Relaxed structures: Pm-3m SrTl(110) on Pnnm CrB4(101)

4 cells of SrTl(110) on 3 of CrB4(101), with [001] along [1-1-1]; the film is strained by +1.9% and −4.0% in the plane and +1.4% along its normal. The learned potential PET-MAD placed the film on the substrate, for up to three pairs of terminations. DFT then relaxed up to 6 Å on each side of the interface, with the rest of the substrate held and the rest of the film rigid, and the same atoms of each slab alone.

The interface (120 B, 30 Cr, 20 Sr and 20 Tl atoms), relaxed in r2SCAN+rVV10:
190
Lattice="5.4516 5.4993 0 -10.9032 5.4993 0 0 0 38.4" pbc="T T F"
B -0.941 2.125 6.995
B -7.232 4.875 6.997
B -1.78 4.875 6.997
B 3.671 4.875 6.997
B -6.393 7.624 6.995
B -0.941 7.624 6.995
B 0.681 2.382 7.162
B -8.852 5.134 7.164
B -3.4 5.134 7.164
B 2.052 5.134 7.164
B -4.771 7.881 7.162
B 0.681 7.881 7.162
Cr 0 0.33 7.475
Cr -2.72 3.079 7.472
Cr 2.732 3.079 7.472
Cr -5.451 5.829 7.475
Cr 0 5.829 7.475
Cr -2.72 8.578 7.472
B -6.175 3.733 7.676
B -0.723 3.733 7.676
B -7.45 6.481 7.677
B -1.999 6.481 7.677
B 3.453 6.481 7.677
B -6.175 9.232 7.676
B -4.476 3.998 7.844
B 0.976 3.998 7.844
B -9.148 6.746 7.842
B -3.697 6.746 7.842
B 1.755 6.746 7.842
B -4.476 9.497 7.844
B -0.987 0.709 9.244
B -1.737 3.457 9.243
B -6.439 6.208 9.244
B -0.987 6.208 9.244
B -7.188 8.957 9.243
B -1.737 8.957 9.243
B 0.707 1 9.413
B -3.43 3.751 9.415
B 2.022 3.751 9.415
B -4.745 6.499 9.413
B 0.707 6.499 9.413
B -3.43 9.251 9.415
Cr -2.724 1.657 9.828
Cr -5.453 4.406 9.829
Cr -0.001 4.406 9.829
Cr -8.175 7.156 9.828
Cr -2.723 7.156 9.828
Cr -5.453 9.905 9.829
B -0.712 2.298 10.209
B -7.466 5.049 10.208
B -2.014 5.049 10.208
B 3.438 5.049 10.208
B -6.164 7.797 10.209
B -0.712 7.797 10.209
B -4.468 2.567 10.358
B 0.983 2.567 10.358
B -9.16 5.315 10.358
B -3.708 5.315 10.358
B 1.743 5.315 10.358
B -4.468 8.066 10.358
B -1.744 2.036 11.679
B -6.434 4.786 11.679
B -0.982 4.786 11.679
B 4.469 4.786 11.679
B -7.195 7.535 11.679
B -1.744 7.535 11.679
B -3.443 2.287 11.83
B 2.009 2.287 11.83
B -4.734 5.036 11.83
B 0.717 5.036 11.83
B -3.443 7.786 11.83
B -4.734 10.536 11.83
Cr -5.452 2.944 12.228
Cr 0 2.944 12.228
Cr -8.177 5.694 12.228
Cr -2.726 5.694 12.228
Cr 2.726 5.694 12.228
Cr -5.452 8.443 12.228
B -0.717 0.851 12.625
B -2.009 3.601 12.625
B 3.443 3.601 12.625
B -6.169 6.351 12.625
B -0.717 6.351 12.625
B -2.009 9.1 12.625
B 0.982 1.102 12.776
B -3.708 3.852 12.776
B 1.744 3.852 12.776
B -4.47 6.601 12.776
B 0.982 6.601 12.776
B -3.708 9.351 12.776
B -6.434 3.314 14.109
B -0.978 3.317 14.122
B -7.2 6.064 14.12
B -1.746 6.064 14.11
B 3.71 6.06 14.126
B -6.434 8.816 14.124
B -4.731 3.56 14.25
B 0.727 3.552 14.262
B -8.899 6.306 14.266
B -3.446 6.309 14.255
B 2.008 6.31 14.262
B -4.736 9.062 14.264
Cr -2.728 4.217 14.641
Cr -5.456 6.971 14.649
Cr 0.002 6.969 14.645
Cr 0.002 1.467 14.66
Cr -8.184 4.22 14.652
Cr 2.723 4.218 14.662
B -2.004 2.137 15.045
B -6.172 4.881 15.04
B -2.008 7.629 15.031
B -0.729 4.893 15.052
B 4.73 4.882 15.07
B -7.457 7.635 15.058
B -3.706 2.39 15.21
B 1.747 2.383 15.22
B -9.922 5.137 15.221
B -4.468 5.137 15.194
B 0.981 5.14 15.203
B -3.713 7.89 15.2
B -0.959 1.846 16.624
B -7.205 4.572 16.609
B -1.771 4.618 16.602
B -6.439 7.321 16.605
B -0.975 7.32 16.578
B 3.695 4.58 16.653
B -3.466 4.791 16.738
B 1.997 4.826 16.747
B 0.713 7.602 16.741
B 0.742 2.048 16.751
B -8.905 4.802 16.768
B -4.752 7.584 16.765
Cr -2.721 2.751 17.036
Cr -5.451 5.48 17.007
Cr 0.004 5.49 17.041
Cr -2.727 8.222 16.999
Cr 2.71 2.736 17.058
Cr -5.456 10.985 17.069
B -6.091 3.412 17.256
B -0.707 3.482 17.32
B -7.461 6.159 17.427
B 3.422 6.212 17.37
B -3.65 6.422 17.387
B -6.135 8.914 17.403
B 0.934 3.677 17.522
B -2.009 6.213 17.455
B 1.769 6.466 17.529
B -4.498 3.699 17.643
B -9.12 6.403 17.579
B -4.471 9.154 17.606
Sr -0.176 2.08 19.676
Sr 2.574 4.834 19.721
Tl -0.817 5.667 19.848
Tl -3.597 2.821 19.913
Sr -7.038 3.767 19.851
Tl -7.581 7.101 19.852
Sr -4.207 6.385 20.026
Tl -4.983 9.786 19.963
Tl -1.512 0.815 22.678
Tl 1.199 3.558 22.659
Sr -2.151 4.229 22.69
Sr -8.999 5.635 22.719
Sr 0.563 6.971 22.698
Sr -6.275 8.352 22.735
Tl -5.559 4.868 22.806
Tl -2.783 7.703 22.803
Sr -0.126 2.193 25.597
Tl -3.533 2.88 25.597
Sr -6.94 3.567 25.597
Sr 2.6 4.942 25.597
Tl -0.807 5.63 25.597
Sr -4.214 6.317 25.597
Tl -7.622 7.005 25.597
Tl -4.896 9.754 25.597
Sr -2.169 4.254 28.443
Sr -8.984 5.629 28.443
Sr 0.557 7.004 28.443
Sr -6.258 8.379 28.443
Tl -1.485 0.819 28.56
Tl 1.241 3.569 28.56
Tl -5.573 4.944 28.56
Tl -2.848 7.693 28.56
Tl -3.525 2.87 31.3
Tl -0.799 5.62 31.3
Tl -7.614 6.995 31.3
Tl -4.888 9.744 31.3
Sr -0.121 2.183 31.415
Sr -6.936 3.558 31.415
Sr 2.605 4.933 31.415
Sr -4.21 6.308 31.415

The strained slab of Pm-3m SrTl(110) alone (20 Sr and 20 Tl atoms), relaxed in r2SCAN+rVV10:
40
Lattice="5.4516 5.4993 0 -10.9032 5.4993 0 0 0 25.6" pbc="T T F"
Sr -0.021 2.11 6.99
Sr -6.883 3.532 6.986
Sr 2.612 4.955 6.987
Sr -4.153 6.277 6.988
Tl -3.407 2.911 7.116
Tl -0.813 5.521 7.114
Tl -7.492 7.048 7.115
Tl -4.91 9.642 7.116
Tl -1.441 0.782 9.811
Tl 1.298 3.544 9.811
Tl -5.51 4.931 9.811
Tl -2.812 7.644 9.81
Sr -8.927 5.595 9.917
Sr 0.604 6.979 9.92
Sr -2.111 4.218 9.993
Sr -6.21 8.354 10
Sr -0.071 2.163 12.812
Tl -3.478 2.85 12.812
Sr -6.886 3.537 12.812
Sr 2.655 4.912 12.812
Tl -0.753 5.6 12.812
Sr -4.16 6.287 12.812
Tl -7.567 6.974 12.812
Tl -4.841 9.724 12.812
Sr -2.115 4.224 15.658
Sr -8.929 5.599 15.658
Sr 0.611 6.974 15.658
Sr -6.203 8.349 15.658
Tl -1.43 0.789 15.775
Tl 1.296 3.539 15.775
Tl -5.519 4.913 15.775
Tl -2.793 7.663 15.775
Tl -3.47 2.84 18.514
Tl -0.744 5.59 18.514
Tl -7.559 6.965 18.514
Tl -4.833 9.714 18.514
Sr -0.067 2.153 18.629
Sr -6.881 3.528 18.629
Sr 2.659 4.903 18.629
Sr -4.155 6.278 18.629
